Relaxed point defects in AlGa11O18 (Cm)

Each is one defect in a periodic cell, named by the atoms that it adds and removes. Nearby atoms may have rearranged, and its site needn't be the most stable one. Unless it was free, the lattice is the bulk crystal's, which may come from another functional.

One interstitial H atom (Al4Ga44HO72, charge +1), relaxed in r2SCAN+rVV10:
121
Lattice="-1.3837 9.0586 5.6149 -1.3837 -9.0586 5.6149 10.7789 0 5.6047" pbc="T T T"
O -0.288 -1.506 1.379
O -0.288 1.503 1.378
Ga 0.73 -0.002 1.655
O 1.229 -3.005 3.411
O 1.192 -0.002 3.43
O 1.227 3.001 3.411
Ga 3.901 -1.567 3.9
Ga 3.902 1.558 3.898
O 4.919 -0.004 4.411
Ga 0.826 -4.527 4.56
Ga 0.784 -1.512 4.578
Ga 6.984 -0.002 4.562
Ga 0.784 1.508 4.578
Ga 0.825 4.523 4.561
O 2.689 -4.525 5.271
O 2.681 -1.452 5.287
O 8.8 -0.002 5.27
O 2.681 1.448 5.286
O 2.689 4.521 5.271
H 4.71 -0.005 5.472
O 6.718 -1.501 5.947
O 6.717 1.496 5.947
O 0.642 -6.041 5.958
O 0.635 -3.013 5.961
O 0.655 -0.002 5.986
O 0.634 3.008 5.961
O 0.641 6.037 5.958
Ga 2.506 -6.044 6.647
Al 2.459 -0.002 6.624
Ga 2.506 6.041 6.646
Ga 2.504 -3.009 6.662
Ga 8.602 -1.529 6.661
Ga 8.602 1.525 6.66
Ga 2.504 3.006 6.661
O 4.416 -0.001 6.811
O 4.396 -6.036 6.977
O 4.408 -3.022 6.98
O -1.687 -1.515 6.987
O -1.687 1.511 6.987
O 4.407 3.019 6.98
O 4.396 6.031 6.977
Ga -0.693 -6.03 7.265
Ga 5.417 -4.536 7.267
Ga -0.707 -3.04 7.264
Ga 5.424 -1.535 7.289
Ga -0.69 -0.002 7.271
Ga 5.424 1.532 7.29
Ga -0.707 3.036 7.264
Ga 5.417 4.532 7.267
Ga -0.694 6.025 7.266
O 2.162 -7.625 7.752
O 2.129 -4.53 7.804
O 8.224 -3.081 7.768
O 2.199 -1.437 7.769
O 8.193 -0.002 7.793
O 2.198 1.434 7.768
O 8.223 3.076 7.768
O 2.128 4.526 7.804
O 2.163 7.619 7.754
O 5.852 -7.561 9.024
O 5.865 -4.537 9.038
O -0.166 -3.022 9.021
O 5.903 -1.509 9.038
O -0.203 -0.002 9.035
O 5.904 1.504 9.038
O -0.165 3.018 9.02
O 5.865 4.532 9.038
O 5.854 7.555 9.024
Ga 8.687 -6.019 9.55
Ga 8.675 -3.038 9.547
Ga 8.674 3.033 9.547
Ga 2.617 -4.521 9.567
Ga 2.607 -1.498 9.554
Ga 8.676 -0.002 9.56
Ga 2.607 1.492 9.553
Ga 2.617 4.515 9.567
Ga 8.686 6.015 9.55
O 3.593 -6.057 9.844
O 9.715 -4.524 9.847
O 3.611 -3.009 9.849
O 9.675 -1.519 9.834
O 3.642 -0.003 9.827
O 9.675 1.515 9.834
O 3.611 3.003 9.848
O 9.714 4.519 9.847
O 3.594 6.05 9.845
Ga 5.502 -6.043 10.189
Ga 5.508 -3.03 10.198
Ga -0.571 -1.519 10.184
Ga 5.52 -0.002 10.207
Ga -0.57 1.515 10.183
Ga 5.508 3.025 10.197
Ga 5.503 6.038 10.19
O 7.385 -5.999 10.891
O 7.382 -3.078 10.895
O 1.314 -1.458 10.893
O 7.378 -0.003 10.89
O 1.315 1.454 10.893
O 7.382 3.073 10.896
O 7.385 5.994 10.892
O 5.368 -4.54 11.591
O 5.326 -1.516 11.576
O -0.705 -0.002 11.587
O 5.326 1.511 11.576
O 5.367 4.535 11.591
Al 7.203 -4.536 12.237
Al 1.123 -0.003 12.208
Al 7.204 4.531 12.237
Ga 7.2 -1.529 12.278
Ga 7.2 1.525 12.279
O 9.043 -4.54 12.583
O 2.95 -0.003 12.618
O 9.043 4.535 12.584
Ga 3.988 -1.504 12.867
Ga 3.987 1.498 12.866
O 6.849 -3.089 13.387
O 6.816 -0.002 13.422
O 6.849 3.084 13.387
Ga 7.345 -0.002 15.175
O 8.312 -1.532 15.454
O 8.313 1.527 15.455

One interstitial H atom (Al4Ga44HO72, charge -1), loosely relaxed in r2SCAN+rVV10:
121
Lattice="-1.3837 9.0586 5.6149 -1.3837 -9.0586 5.6149 10.7789 0 5.6047" pbc="T T T"
O -0.284 -1.607 1.396
O -0.302 1.471 1.388
Ga 0.689 -0.072 1.667
O 1.152 -0.001 3.439
O 1.203 3.02 3.401
O 1.156 -2.95 3.504
Ga 3.991 1.494 3.947
Ga 3.952 -1.487 3.954
O 5.006 -0.005 4.251
Ga 0.814 -4.528 4.576
Ga 0.764 -1.489 4.624
Ga 6.893 -0.004 4.584
Ga 0.805 1.514 4.571
Ga 0.827 4.53 4.574
O 2.685 -4.529 5.284
O 2.679 -1.447 5.313
O 8.76 -0.014 5.28
O 2.702 1.436 5.287
O 2.691 4.53 5.261
O 0.658 2.957 5.904
O 0.658 6.105 5.904
O 0.619 -6.036 6.001
O 0.62 -3.021 6.001
O 6.705 -1.503 5.963
O 0.658 0.004 6.004
O 6.719 1.51 5.967
Al 2.501 -0.002 6.635
Ga 2.489 -6.057 6.672
Ga 2.489 -3 6.672
Ga 8.598 -1.545 6.663
Ga 8.588 1.52 6.665
Ga 2.501 2.995 6.652
Ga 2.5 6.065 6.652
O 4.413 2.992 6.938
O 4.413 6.068 6.937
O 4.389 -6.038 7.003
O 4.389 -3.02 7.003
O -1.686 -1.469 7.003
O 4.345 -0.012 6.985
O -1.668 1.608 7.011
Ga -0.73 -6.04 7.273
Ga 5.391 -4.529 7.286
Ga -0.73 -3.017 7.273
Ga 5.383 -1.504 7.274
Ga -0.695 0.074 7.282
Ga 5.379 1.48 7.263
Ga -0.654 3.193 7.3
Ga 5.36 4.53 7.253
Ga -0.654 5.868 7.3
H 0.273 4.531 7.543
O 2.157 -7.615 7.79
O 2.137 -4.528 7.812
O 8.127 -3.069 7.783
O 2.157 -1.442 7.79
O 8.203 -0.011 7.799
O 2.165 1.444 7.783
O 8.244 3.079 7.788
O 2.363 4.53 7.808
O 2.165 7.616 7.783
O 5.891 -7.551 9.041
O -0.181 -3.018 9.015
O 5.891 -1.507 9.04
O 5.894 1.503 9.021
O 5.811 4.53 9.027
O 5.894 7.557 9.021
O 5.862 -4.529 9.053
O -0.232 0.004 9.054
O -0.228 2.952 9.119
Ga 8.663 -6.021 9.537
Ga 8.663 -3.036 9.537
Ga 2.619 -4.529 9.569
Ga 2.608 -1.492 9.562
Ga 8.67 0.005 9.565
Ga 2.568 1.488 9.569
Ga 8.67 3.038 9.578
Ga 2.63 4.53 9.602
Ga 8.671 6.023 9.578
O 3.61 -6.049 9.845
O 9.688 -4.528 9.85
O 3.61 -3.008 9.845
O 9.669 1.518 9.843
O 9.641 -1.515 9.867
O 3.622 0.007 9.866
O 3.587 2.987 9.885
O 9.703 4.53 9.873
O 3.587 6.073 9.885
Ga 5.504 -6.041 10.205
Ga 5.504 -3.017 10.205
Ga -0.578 -1.512 10.185
Ga 5.509 0.005 10.199
Ga -0.62 1.492 10.239
Ga 5.482 3.007 10.177
Ga 5.483 6.054 10.176
O 7.38 -5.987 10.908
O 7.38 -3.07 10.908
O 1.319 -1.435 10.902
O 7.376 0.016 10.896
O 1.295 1.449 10.928
O 7.331 3.063 10.877
O 7.331 5.998 10.877
O 5.362 -4.528 11.612
O 5.336 -1.508 11.582
O -0.726 -0.002 11.619
O 5.322 1.505 11.578
O 5.321 4.53 11.586
Al 7.101 4.531 12.243
Al 7.193 -4.529 12.254
Ga 7.204 -1.518 12.28
Al 1.118 0.004 12.25
Ga 7.215 1.548 12.278
O 9.028 -4.529 12.59
O 2.962 0.014 12.6
O 8.844 4.53 12.551
Ga 3.995 -1.479 12.878
Ga 4 1.506 12.889
O 6.861 -3.078 13.402
O 6.82 0.014 13.414
O 6.743 3.071 13.398
Ga 7.287 -0.004 15.18
O 8.286 -1.516 15.458
O 8.257 1.518 15.482
